Relaxed crystal structures

InTi7NbSi15O48 (P1), relaxed in r2SCANh:
{"group": "P1", "cell": {"a": 9.627, "b": 7.291, "c": 13.869, "alpha": 91.14, "beta": 104.95, "gamma": 113.7}, "sites": [["In", "1a", 0.0783, 0.8183, 0.5119], ["Ti", "1a", 0.7329, 0.4719, 0.3585], ["Ti", "1a", 0.5031, 0.9979, 0.6163], ["Ti", "1a", 0.2443, 0.4833, 0.8717], ["Ti", "1a", 0.9891, 0.9774, 0.1173], ["Nb", "1a", 0.2646, 0.535, 0.6333], ["Ti", "1a", 0.5028, 0.0099, 0.3803], ["Ti", "1a", 0.7556, 0.5136, 0.1294], ["Ti", "1a", 0.0135, 0.0194, 0.8878], ["Si", "1a", 0.8502, 0.2879, 0.7759], ["Si", "1a", 0.5978, 0.7902, 0.0202], ["Si", "1a", 0.3481, 0.2949, 0.269], ["Si", "1a", 0.8995, 0.2039, 0.4705], ["Si", "1a", 0.1494, 0.7057, 0.2292], ["Si", "1a", 0.4043, 0.2081, 0.9775], ["Si", "1a", 0.6594, 0.7155, 0.7304], ["Si", "1a", 0.3256, 0.2445, 0.4792], ["Si", "1a", 0.0526, 0.7067, 0.7395], ["Si", "1a", 0.8044, 0.2016, 0.9799], ["Si", "1a", 0.5512, 0.7025, 0.2237], ["Si", "1a", 0.6969, 0.7925, 0.5191], ["Si", "1a", 0.9332, 0.2869, 0.2617], ["Si", "1a", 0.2, 0.7978, 0.0246], ["Si", "1a", 0.4525, 0.3002, 0.7722], ["O", "1a", 0.2813, 0.7621, 0.5666], ["O", "1a", 0.0115, 0.2479, 0.8116], ["O", "1a", 0.7558, 0.7445, 0.0549], ["O", "1a", 0.4983, 0.2324, 0.302], ["O", "1a", 0.7382, 0.2434, 0.4389], ["O", "1a", 0.9896, 0.7488, 0.1911], ["O", "1a", 0.2468, 0.2566, 0.9443], ["O", "1a", 0.5048, 0.7699, 0.7013], ["O", "1a", 0.4533, 0.1419, 0.5002], ["O", "1a", 0.1965, 0.6282, 0.753], ["O", "1a", 0.9506, 0.1311, 0.002], ["O", "1a", 0.6961, 0.6315, 0.2459], ["O", "1a", 0.5552, 0.8724, 0.4982], ["O", "1a", 0.7831, 0.3487, 0.2357], ["O", "1a", 0.0542, 0.8687, 0.0029], ["O", "1a", 0.3063, 0.3722, 0.7489], ["O", "1a", 0.9368, 0.5963, 0.3999], ["O", "1a", 0.7155, 0.14, 0.6768], ["O", "1a", 0.4556, 0.6311, 0.9269], ["O", "1a", 0.1964, 0.1267, 0.1855], ["O", "1a", 0.0513, 0.3716, 0.5604], ["O", "1a", 0.2879, 0.8587, 0.326], ["O", "1a", 0.5453, 0.3714, 0.0679], ["O", "1a", 0.8061, 0.8717, 0.8214], ["O", "1a", 0.3697, 0.4315, 0.5661], ["O", "1a", 0.1019, 0.8979, 0.823], ["O", "1a", 0.8369, 0.395, 0.0557], ["O", "1a", 0.5754, 0.8818, 0.3062], ["O", "1a", 0.6679, 0.607, 0.4394], ["O", "1a", 0.9024, 0.098, 0.1833], ["O", "1a", 0.1707, 0.6084, 0.946], ["O", "1a", 0.424, 0.1199, 0.6892], ["O", "1a", 0.1554, 0.0902, 0.4791], ["O", "1a", 0.904, 0.5178, 0.7557], ["O", "1a", 0.6488, 0.0115, 0.9869], ["O", "1a", 0.3958, 0.5035, 0.2227], ["O", "1a", 0.8549, 0.985, 0.5103], ["O", "1a", 0.0905, 0.4781, 0.2561], ["O", "1a", 0.3531, 0.9903, 0.0153], ["O", "1a", 0.6064, 0.4965, 0.7678], ["O", "1a", 0.0066, 0.7642, 0.6319], ["O", "1a", 0.7735, 0.2571, 0.8674], ["O", "1a", 0.5305, 0.7796, 0.1157], ["O", "1a", 0.3126, 0.3299, 0.3732], ["O", "1a", 0.9537, 0.2129, 0.3702], ["O", "1a", 0.2234, 0.7316, 0.1354], ["O", "1a", 0.4671, 0.2199, 0.8796], ["O", "1a", 0.7137, 0.7241, 0.6295]]}

Ti8SbSi15O47F (P1), relaxed in r2SCANh:
{"group": "P1", "cell": {"a": 9.766, "b": 7.256, "c": 13.678, "alpha": 91.04, "beta": 103.71, "gamma": 113.51}, "sites": [["Sb", "1a", 0.1028, 0.7643, 0.487], ["Ti", "1a", 0.7091, 0.4675, 0.3597], ["Ti", "1a", 0.5348, 1.0039, 0.6309], ["Ti", "1a", 0.2546, 0.4884, 0.8735], ["Ti", "1a", 0.9887, 0.9812, 0.1155], ["Ti", "1a", 0.2358, 0.468, 0.6379], ["Ti", "1a", 0.4898, 0.0066, 0.3819], ["Ti", "1a", 0.7529, 0.5136, 0.1307], ["Ti", "1a", 0.0282, 0.0227, 0.8829], ["Si", "1a", 0.8691, 0.3079, 0.7737], ["Si", "1a", 0.6003, 0.7915, 0.0196], ["Si", "1a", 0.3356, 0.2868, 0.269], ["Si", "1a", 0.8858, 0.1934, 0.4727], ["Si", "1a", 0.145, 0.7068, 0.228], ["Si", "1a", 0.4103, 0.2111, 0.98], ["Si", "1a", 0.6793, 0.7191, 0.7323], ["Si", "1a", 0.3114, 0.2203, 0.4821], ["Si", "1a", 0.0752, 0.7172, 0.7305], ["Si", "1a", 0.809, 0.2047, 0.9777], ["Si", "1a", 0.5402, 0.6983, 0.2237], ["Si", "1a", 0.6799, 0.7758, 0.5135], ["Si", "1a", 0.9329, 0.2897, 0.265], ["Si", "1a", 0.2032, 0.8, 0.0236], ["Si", "1a", 0.4597, 0.2985, 0.7729], ["F", "1a", 0.315, 0.734, 0.5996], ["O", "1a", 0.0218, 0.2555, 0.8104], ["O", "1a", 0.7555, 0.745, 0.0561], ["O", "1a", 0.485, 0.226, 0.3011], ["O", "1a", 0.734, 0.2483, 0.4388], ["O", "1a", 0.9885, 0.7506, 0.1909], ["O", "1a", 0.2552, 0.259, 0.9462], ["O", "1a", 0.5585, 0.8222, 0.7183], ["O", "1a", 0.4421, 0.1269, 0.4987], ["O", "1a", 0.2071, 0.6215, 0.7532], ["O", "1a", 0.9516, 0.1313, -0.0005], ["O", "1a", 0.6793, 0.6213, 0.2427], ["O", "1a", 0.5487, 0.8695, 0.5043], ["O", "1a", 0.7912, 0.363, 0.245], ["O", "1a", 0.0609, 0.8722, -0.0004], ["O", "1a", 0.3063, 0.3533, 0.7517], ["O", "1a", 0.8877, 0.6604, 0.413], ["O", "1a", 0.7387, 0.1717, 0.6719], ["O", "1a", 0.4614, 0.633, 0.9271], ["O", "1a", 0.1918, 0.126, 0.1808], ["O", "1a", 0.0338, 0.3454, 0.5675], ["O", "1a", 0.2811, 0.8575, 0.3245], ["O", "1a", 0.5478, 0.3682, 0.0714], ["O", "1a", 0.8329, 0.8607, 0.8201], ["O", "1a", 0.3497, 0.407, 0.567], ["O", "1a", 0.1195, 0.9133, 0.8105], ["O", "1a", 0.8341, 0.3919, 0.0565], ["O", "1a", 0.5645, 0.8783, 0.3069], ["O", "1a", 0.615, 0.5786, 0.4313], ["O", "1a", 0.904, 0.1013, 0.1859], ["O", "1a", 0.1758, 0.6105, 0.9457], ["O", "1a", 0.4366, 0.1194, 0.692], ["O", "1a", 0.1493, 0.0491, 0.4909], ["O", "1a", 0.9238, 0.5384, 0.7503], ["O", "1a", 0.655, 0.0125, 0.9835], ["O", "1a", 0.3864, 0.5015, 0.2258], ["O", "1a", 0.831, 0.966, 0.5006], ["O", "1a", 0.0877, 0.4807, 0.2586], ["O", "1a", 0.3564, 0.9897, 0.0156], ["O", "1a", 0.6075, 0.499, 0.7681], ["O", "1a", 0.05, 0.7671, 0.6167], ["O", "1a", 0.7886, 0.2721, 0.8657], ["O", "1a", 0.5284, 0.7806, 0.115], ["O", "1a", 0.2841, 0.2944, 0.3716], ["O", "1a", 0.9572, 0.2232, 0.3766], ["O", "1a", 0.2212, 0.7297, 0.1345], ["O", "1a", 0.4786, 0.2254, 0.8831], ["O", "1a", 0.7198, 0.7097, 0.6251]]}

Ti8TaSi15O47N (P1), relaxed in PBEsol:
{"group": "P1", "cell": {"a": 9.663, "b": 7.301, "c": 13.861, "alpha": 91.02, "beta": 104.91, "gamma": 114.01}, "sites": [["Ta", "1a", 0.0926, 0.7926, 0.5178], ["Ti", "1a", 0.7251, 0.4681, 0.3578], ["Ti", "1a", 0.4938, 0.9853, 0.6178], ["Ti", "1a", 0.2445, 0.4817, 0.8669], ["Ti", "1a", 0.9889, 0.9781, 0.1166], ["Ti", "1a", 0.2633, 0.5301, 0.6329], ["Ti", "1a", 0.5044, 0.0117, 0.3835], ["Ti", "1a", 0.7561, 0.5138, 0.1303], ["Ti", "1a", 0.0111, 0.0208, 0.8871], ["Si", "1a", 0.8479, 0.2842, 0.7729], ["Si", "1a", 0.5976, 0.7889, 0.0208], ["Si", "1a", 0.3455, 0.2928, 0.2699], ["Si", "1a", 0.9025, 0.2122, 0.4753], ["Si", "1a", 0.15, 0.7083, 0.2277], ["Si", "1a", 0.4025, 0.2089, 0.9768], ["Si", "1a", 0.6554, 0.7136, 0.729], ["Si", "1a", 0.3245, 0.2358, 0.4817], ["Si", "1a", 0.0574, 0.7042, 0.7417], ["Si", "1a", 0.8046, 0.2027, 0.9795], ["Si", "1a", 0.5512, 0.7045, 0.226], ["Si", "1a", 0.6971, 0.7963, 0.5196], ["Si", "1a", 0.9374, 0.2901, 0.2658], ["Si", "1a", 0.1963, 0.7953, 0.021], ["Si", "1a", 0.4467, 0.2996, 0.7707], ["N", "1a", 0.2757, 0.7523, 0.557], ["O", "1a", 0.0108, 0.2472, 0.8106], ["O", "1a", 0.7572, 0.7454, 0.0569], ["O", "1a", 0.5023, 0.2414, 0.3042], ["O", "1a", 0.7387, 0.2483, 0.4384], ["O", "1a", 0.9891, 0.7498, 0.1916], ["O", "1a", 0.244, 0.2552, 0.9435], ["O", "1a", 0.4996, 0.7641, 0.6996], ["O", "1a", 0.4573, 0.1429, 0.5002], ["O", "1a", 0.2006, 0.6319, 0.7526], ["O", "1a", 0.9509, 0.1316, 0.002], ["O", "1a", 0.695, 0.629, 0.248], ["O", "1a", 0.5535, 0.8709, 0.4971], ["O", "1a", 0.788, 0.3551, 0.2416], ["O", "1a", 0.0509, 0.8678, 0.0018], ["O", "1a", 0.3008, 0.3694, 0.7502], ["O", "1a", 0.9413, 0.6076, 0.4079], ["O", "1a", 0.7113, 0.1286, 0.6768], ["O", "1a", 0.4556, 0.6274, 0.9279], ["O", "1a", 0.1983, 0.1249, 0.1827], ["O", "1a", 0.0468, 0.3809, 0.5656], ["O", "1a", 0.2909, 0.8663, 0.3236], ["O", "1a", 0.546, 0.3718, 0.0691], ["O", "1a", 0.8037, 0.8719, 0.8211], ["O", "1a", 0.3559, 0.4128, 0.5671], ["O", "1a", 0.098, 0.8965, 0.8215], ["O", "1a", 0.8368, 0.3936, 0.0584], ["O", "1a", 0.5792, 0.8873, 0.3085], ["O", "1a", 0.6683, 0.6083, 0.4388], ["O", "1a", 0.9068, 0.1015, 0.186], ["O", "1a", 0.1671, 0.6083, 0.9404], ["O", "1a", 0.4173, 0.1146, 0.6885], ["O", "1a", 0.1558, 0.0496, 0.4802], ["O", "1a", 0.8989, 0.5123, 0.7446], ["O", "1a", 0.6473, 0.0104, 0.9853], ["O", "1a", 0.3935, 0.5072, 0.227], ["O", "1a", 0.8569, 0.9887, 0.5126], ["O", "1a", 0.0955, 0.4835, 0.2605], ["O", "1a", 0.3534, 0.9903, 0.016], ["O", "1a", 0.6054, 0.4935, 0.7671], ["O", "1a", 0.0222, 0.7789, 0.6314], ["O", "1a", 0.7775, 0.2681, 0.8682], ["O", "1a", 0.531, 0.782, 0.1173], ["O", "1a", 0.2984, 0.311, 0.3724], ["O", "1a", 0.9621, 0.2167, 0.3757], ["O", "1a", 0.2201, 0.7244, 0.1321], ["O", "1a", 0.4678, 0.2189, 0.8795], ["O", "1a", 0.7162, 0.7212, 0.6293]]}

ZrTi8Si15O48 (P1), relaxed in r2SCANh:
{"group": "P1", "cell": {"a": 9.63, "b": 7.259, "c": 13.847, "alpha": 90.99, "beta": 104.84, "gamma": 113.89}, "sites": [["Zr", "1a", 0.0891, 0.7934, 0.5141], ["Ti", "1a", 0.7263, 0.4713, 0.3569], ["Ti", "1a", 0.5024, 0.9921, 0.6189], ["Ti", "1a", 0.2448, 0.4854, 0.8689], ["Ti", "1a", 0.9884, 0.9782, 0.1175], ["Ti", "1a", 0.2688, 0.5283, 0.636], ["Ti", "1a", 0.5032, 0.012, 0.3826], ["Ti", "1a", 0.7545, 0.513, 0.1294], ["Ti", "1a", 0.0127, 0.0206, 0.8882], ["Si", "1a", 0.8507, 0.2895, 0.775], ["Si", "1a", 0.597, 0.7907, 0.0199], ["Si", "1a", 0.3449, 0.2955, 0.2701], ["Si", "1a", 0.9045, 0.2164, 0.4751], ["Si", "1a", 0.1491, 0.707, 0.2295], ["Si", "1a", 0.4028, 0.2082, 0.9768], ["Si", "1a", 0.6588, 0.7138, 0.7304], ["Si", "1a", 0.3245, 0.2411, 0.4815], ["Si", "1a", 0.0578, 0.709, 0.7414], ["Si", "1a", 0.805, 0.2046, 0.9798], ["Si", "1a", 0.5492, 0.7058, 0.2241], ["Si", "1a", 0.701, 0.7995, 0.521], ["Si", "1a", 0.9331, 0.2865, 0.2641], ["Si", "1a", 0.1983, 0.796, 0.024], ["Si", "1a", 0.4482, 0.2973, 0.7705], ["O", "1a", 0.2863, 0.7566, 0.564], ["O", "1a", 0.011, 0.2485, 0.811], ["O", "1a", 0.7553, 0.7456, 0.0556], ["O", "1a", 0.4982, 0.2381, 0.3036], ["O", "1a", 0.74, 0.2504, 0.4394], ["O", "1a", 0.9892, 0.7497, 0.192], ["O", "1a", 0.2459, 0.2571, 0.9441], ["O", "1a", 0.5049, 0.768, 0.7013], ["O", "1a", 0.4549, 0.1428, 0.5008], ["O", "1a", 0.2001, 0.6328, 0.7538], ["O", "1a", 0.9506, 0.1331, 0.0025], ["O", "1a", 0.6922, 0.6307, 0.2458], ["O", "1a", 0.557, 0.8742, 0.4985], ["O", "1a", 0.7825, 0.348, 0.2373], ["O", "1a", 0.0529, 0.868, 0.0032], ["O", "1a", 0.3027, 0.3691, 0.7482], ["O", "1a", 0.9352, 0.605, 0.3971], ["O", "1a", 0.7151, 0.1383, 0.6774], ["O", "1a", 0.4564, 0.6315, 0.9265], ["O", "1a", 0.1966, 0.1276, 0.1849], ["O", "1a", 0.0526, 0.3927, 0.5612], ["O", "1a", 0.2875, 0.8602, 0.3269], ["O", "1a", 0.5449, 0.3708, 0.0678], ["O", "1a", 0.8053, 0.8697, 0.8223], ["O", "1a", 0.3625, 0.4224, 0.5676], ["O", "1a", 0.1018, 0.8997, 0.8231], ["O", "1a", 0.8379, 0.3974, 0.0565], ["O", "1a", 0.5763, 0.8877, 0.3064], ["O", "1a", 0.6721, 0.6137, 0.4404], ["O", "1a", 0.9026, 0.0973, 0.1857], ["O", "1a", 0.1688, 0.6073, 0.9448], ["O", "1a", 0.4186, 0.113, 0.6887], ["O", "1a", 0.1575, 0.0652, 0.4812], ["O", "1a", 0.9033, 0.5185, 0.7505], ["O", "1a", 0.649, 0.0137, 0.9869], ["O", "1a", 0.3939, 0.5082, 0.2264], ["O", "1a", 0.8589, -0.0048, 0.5146], ["O", "1a", 0.0902, 0.479, 0.2577], ["O", "1a", 0.3521, 0.9897, 0.0153], ["O", "1a", 0.6046, 0.4916, 0.7659], ["O", "1a", 0.0197, 0.7779, 0.6329], ["O", "1a", 0.7764, 0.2637, 0.8679], ["O", "1a", 0.5287, 0.7799, 0.1153], ["O", "1a", 0.3046, 0.321, 0.3738], ["O", "1a", 0.9578, 0.2168, 0.374], ["O", "1a", 0.2224, 0.731, 0.1354], ["O", "1a", 0.4659, 0.2192, 0.879], ["O", "1a", 0.7178, 0.7262, 0.6305]]}
